Relaxed structures from a DFT study of the gas-phase protolysis NbF5 + CH3CH(CH3)OH → Nb(CH3CH(CH3)O)F4 + HF

They can include metastable forms and fragments. Learned potentials proposed many of the starting structures.

A free molecule (3 C, 4 F, 7 H, 1 Nb and 1 O atoms, singlet), relaxed in ωB97X-D3(BJ):
16
pbc="F F F"
Nb 1.8 -0.47 1.118
C -0.54 1.378 -1.052
H -1.389 1.624 -1.708
H 0.249 0.913 -1.664
H -0.153 2.313 -0.621
C -0.992 0.426 0.042
H -1.758 0.904 0.673
C -1.493 -0.913 -0.474
H -1.769 -1.575 0.361
H -2.383 -0.76 -1.103
H -0.718 -1.406 -1.081
O 0.122 0.188 0.936
F 1.823 -2.288 1.518
F 2.025 -0.99 -0.682
F 2.063 -0.15 2.947
F 3.114 0.807 0.788

The reactants' complex (3 C, 5 F, 8 H, 1 Nb and 1 O atoms, singlet), relaxed in ωB97X-D3(BJ):
18
pbc="F F F"
Nb 0.375 -2.323 0.668
F -0.333 -1.54 2.225
F 0.883 -3.869 1.521
F 1.884 -1.235 0.859
F 1.005 -2.865 -1.008
F -1.376 -2.728 0.126
C -0.236 1.593 0.923
H 0.222 2.592 0.978
H -1.331 1.719 0.934
H 0.06 1.02 1.813
C 0.216 0.89 -0.346
H 1.302 0.733 -0.326
C -0.191 1.595 -1.628
H 0.141 1.028 -2.51
H 0.263 2.597 -1.664
H -1.286 1.723 -1.678
O -0.32 -0.47 -0.373
H -1.277 -0.463 -0.515
